Relaxed structures from a DFT study of Ta at the coincidence interface of Cu(111) with Ru(0001)

They can include metastable forms and reference structures, such as a clean host or a free molecule. Learned potentials proposed many of the starting structures, and made any amorphous part.

A slab (Cu90Ru48Ta), relaxed in r2SCAN with the first 25 atoms held:
139
Lattice="8.8487 2.1895 0 -6.3205 6.5684 0 0 0 34.05" pbc="T T F"
Ru 1.866 1.82 12.896
Ru -0.639 2.51 12.896
Ru 6.286 2.876 12.884
Ru 3.737 3.631 12.874
Ru 1.248 4.398 12.884
Ru -1.245 5.075 12.879
Ru 5.706 5.415 12.874
Ru -3.764 5.81 12.884
Ru 3.176 6.228 12.874
Ru -6.305 6.564 12.896
Ru 0.625 6.947 12.879
Ru -1.93 7.631 12.879
Cu 0.414 1.442 15.114
Cu 5.542 1.466 15.132
Cu 0.399 5.747 15.132
Cu -2.17 5.871 15.132
Cu 3.009 1.429 15.15
Cu 1.751 3.516 15.176
Cu -0.872 3.696 15.15
Cu 6.798 3.752 15.176
Cu -4.779 5.815 15.176
Cu 1.633 7.959 15.15
Cu 4.342 3.646 15.269
Cu -3.458 3.742 15.269
Cu 2.887 5.697 15.269
Ru 3.357 2.174 6.508
Ru 0.828 2.9 6.508
Ru 7.785 3.263 6.508
Ru -1.699 3.627 6.508
Ru 5.254 3.995 6.511
Ru 2.727 4.726 6.511
Ru 0.198 5.454 6.505
Ru -2.33 6.185 6.505
Ru 4.625 6.549 6.51
Ru -4.856 6.917 6.508
Ru 2.098 7.28 6.507
Ru -0.433 8.009 6.505
Ru 1.885 1.807 8.613
Ru -0.643 2.535 8.613
Ru 6.309 2.902 8.607
Ru 3.78 3.632 8.605
Ru 1.255 4.36 8.607
Ru -1.275 5.088 8.6
Ru 5.677 5.453 8.605
Ru -3.803 5.818 8.606
Ru 3.152 6.186 8.604
Ru 0.624 6.917 8.599
Ru -1.909 7.646 8.6
Ru 2.519 8.741 8.613
Ru 3.361 2.171 10.775
Ru 0.833 2.907 10.78
Ru 7.785 3.262 10.782
Ru -1.691 3.63 10.775
Ru 5.255 3.99 10.788
Ru 2.728 4.734 10.788
Ru 0.201 5.462 10.753
Ru -2.318 6.185 10.754
Ru 4.636 6.549 10.787
Ru -4.848 6.915 10.78
Ru 2.1 7.283 10.775
Ru -0.432 8.004 10.754
Cu 1.681 0.729 17.214
Cu 0.393 2.889 17.214
Cu 8.015 2.883 17.213
Cu -0.878 5.093 17.228
Cu 0.42 7.248 17.23
Cu -2.094 7.295 17.229
Cu -2.122 2.916 17.258
Cu 2.961 2.893 17.258
Cu 5.519 2.888 17.268
Cu 1.644 5.047 17.27
Cu -3.394 5.135 17.271
Cu 4.206 5.087 17.315
Cu 2.931 7.26 17.256
Cu -0.855 2.154 19.3
Cu 1.669 2.17 19.303
Cu 4.213 2.168 19.316
Cu 6.747 2.151 19.306
Cu 0.391 4.343 19.31
Cu 2.933 4.349 19.332
Cu 5.474 4.348 19.334
Cu -2.125 4.356 19.317
Cu -5.899 6.544 19.3
Cu -0.853 6.537 19.3
Cu 1.68 6.533 19.311
Cu 4.206 6.55 19.334
Cu -3.379 6.563 19.311
Cu 0.409 1.426 21.373
Cu 2.936 1.432 21.38
Cu 5.467 1.419 21.368
Cu -3.383 3.615 21.39
Cu -0.858 3.612 21.376
Cu 1.668 3.615 21.382
Cu 4.2 3.613 21.388
Cu 6.733 3.609 21.378
Cu -4.646 5.812 21.381
Cu -2.12 5.808 21.374
Cu 0.413 5.804 21.367
Cu 2.938 5.806 21.386
Cu 1.675 7.996 21.368
Cu 1.669 0.697 23.45
Cu -2.116 2.88 23.438
Cu 0.408 2.883 23.45
Cu 5.464 2.873 23.434
Cu 7.991 2.884 23.444
Cu -3.386 5.078 23.437
Cu -0.85 5.076 23.431
Cu 1.672 5.074 23.448
Cu 4.195 5.069 23.442
Cu -2.122 7.26 23.443
Cu 0.408 7.261 23.435
Cu 2.928 7.268 23.436
Cu 2.933 2.882 23.453
Cu -0.861 2.145 25.513
Cu 1.669 2.147 25.52
Cu 4.198 2.141 25.504
Cu 6.725 2.143 25.502
Cu -2.122 4.334 25.495
Cu 0.41 4.34 25.503
Cu 2.932 4.34 25.515
Cu 5.459 4.336 25.496
Cu -5.92 6.53 25.504
Cu -3.384 6.525 25.512
Cu -0.854 6.527 25.5
Cu 1.666 6.53 25.503
Cu 4.199 6.528 25.497
Cu 0.393 1.438 27.566
Cu 2.92 1.395 27.564
Cu 5.477 1.433 27.553
Cu -0.81 3.626 27.578
Cu 1.693 3.605 27.567
Cu 4.19 3.553 27.577
Cu 6.764 3.573 27.578
Cu -4.694 5.828 27.577
Cu -2.113 5.844 27.578
Cu 0.383 5.798 27.555
Cu 2.886 5.777 27.581
Cu 1.677 7.962 27.555
Ta -3.387 3.606 27.653

A slab (Cu90Ru48Ta), relaxed in r2SCAN with the first 25 atoms held:
139
Lattice="8.8487 2.1895 0 -6.3205 6.5684 0 0 0 34.05" pbc="T T F"
Ru 1.866 1.82 12.896
Ru -0.639 2.51 12.896
Ru 6.286 2.876 12.884
Ru 3.737 3.631 12.874
Ru 1.248 4.398 12.884
Ru -1.245 5.075 12.879
Ru 5.706 5.415 12.874
Ru -3.764 5.81 12.884
Ru 3.176 6.228 12.874
Ru -6.305 6.564 12.896
Ru 0.625 6.947 12.879
Ru -1.93 7.631 12.879
Cu 0.414 1.442 15.114
Cu 5.542 1.466 15.132
Cu 0.399 5.747 15.132
Cu -2.17 5.871 15.132
Cu 3.009 1.429 15.15
Cu 1.751 3.516 15.176
Cu -0.872 3.696 15.15
Cu 6.798 3.752 15.176
Cu -4.779 5.815 15.176
Cu 1.633 7.959 15.15
Cu 4.342 3.646 15.269
Cu -3.458 3.742 15.269
Cu 2.887 5.697 15.269
Ta 5.677 5.458 4.655
Ru -1.612 3.648 6.406
Ru 5.231 3.908 6.406
Ru 4.563 6.614 6.41
Ru 3.358 2.158 6.511
Ru 0.842 2.907 6.512
Ru 7.79 3.259 6.5
Ru 2.722 4.725 6.506
Ru 0.214 5.453 6.509
Ru -2.326 6.191 6.498
Ru -4.867 6.923 6.51
Ru 2.092 7.294 6.512
Ru -0.44 7.997 6.507
Ru 1.884 1.807 8.612
Ru -0.646 2.527 8.626
Ru 6.315 2.907 8.62
Ru 3.779 3.639 8.617
Ru 1.253 4.36 8.603
Ru -1.282 5.091 8.611
Ru 5.677 5.451 8.637
Ru -3.794 5.818 8.621
Ru 3.155 6.179 8.62
Ru 0.624 6.915 8.598
Ru -1.908 7.648 8.595
Ru 2.522 8.738 8.608
Ru -0.433 8.003 10.75
Ru 3.361 2.169 10.771
Ru 0.835 2.908 10.777
Ru 7.782 3.263 10.791
Ru -1.685 3.63 10.769
Ru 5.252 3.985 10.781
Ru 2.731 4.736 10.797
Ru 0.203 5.462 10.75
Ru -2.318 6.182 10.765
Ru 4.633 6.553 10.781
Ru -4.849 6.917 10.777
Ru 2.099 7.285 10.772
Cu 1.682 0.729 17.213
Cu 0.394 2.889 17.213
Cu 8.016 2.883 17.214
Cu -0.877 5.096 17.231
Cu 0.42 7.249 17.23
Cu -2.094 7.296 17.229
Cu -2.121 2.917 17.257
Cu 2.962 2.893 17.257
Cu 5.521 2.888 17.271
Cu 1.644 5.047 17.271
Cu -3.396 5.136 17.27
Cu 4.206 5.087 17.314
Cu 2.93 7.259 17.259
Cu 6.75 2.15 19.311
Cu -0.856 2.154 19.298
Cu 1.669 2.17 19.298
Cu 4.214 2.168 19.316
Cu 0.39 4.343 19.309
Cu 2.933 4.348 19.331
Cu 5.475 4.348 19.333
Cu -2.127 4.357 19.317
Cu -5.899 6.542 19.299
Cu -0.853 6.542 19.305
Cu 1.675 6.53 19.317
Cu 4.205 6.548 19.334
Cu -3.378 6.563 19.31
Cu 0.408 1.425 21.366
Cu 2.936 1.435 21.372
Cu 5.468 1.428 21.376
Cu -3.384 3.617 21.395
Cu -0.865 3.612 21.376
Cu 1.665 3.616 21.376
Cu 4.202 3.62 21.387
Cu 6.733 3.613 21.38
Cu -4.644 5.809 21.379
Cu -2.123 5.81 21.377
Cu 0.404 5.804 21.376
Cu 2.938 5.804 21.388
Cu 1.68 7.992 21.376
Cu 1.672 0.695 23.433
Cu 0.4 2.881 23.433
Cu 2.931 2.889 23.437
Cu 5.463 2.891 23.442
Cu 7.994 2.883 23.438
Cu -0.867 5.07 23.437
Cu 1.665 5.071 23.441
Cu -2.125 7.266 23.437
Cu 0.406 7.262 23.437
Cu 2.94 7.259 23.442
Cu -2.126 2.883 23.455
Cu -3.387 5.072 23.454
Cu 4.2 5.075 23.459
Cu -0.869 2.149 25.497
Cu 1.666 2.146 25.484
Cu 4.197 2.15 25.486
Cu 6.72 2.147 25.489
Cu -2.146 4.325 25.534
Cu 0.397 4.336 25.484
Cu 2.936 4.341 25.5
Cu 5.459 4.359 25.538
Cu -5.917 6.522 25.486
Cu -3.389 6.519 25.497
Cu -0.86 6.522 25.487
Cu 1.669 6.529 25.489
Cu 4.215 6.514 25.538
Cu 0.399 1.421 27.536
Cu 2.926 1.41 27.536
Cu 5.462 1.422 27.536
Cu -0.839 3.603 27.508
Cu 1.671 3.604 27.536
Cu 4.179 3.583 27.51
Cu 6.736 3.582 27.511
Cu -4.666 5.818 27.51
Cu -2.115 5.816 27.509
Cu 0.393 5.794 27.535
Cu 2.905 5.793 27.512
Cu 1.67 7.976 27.538
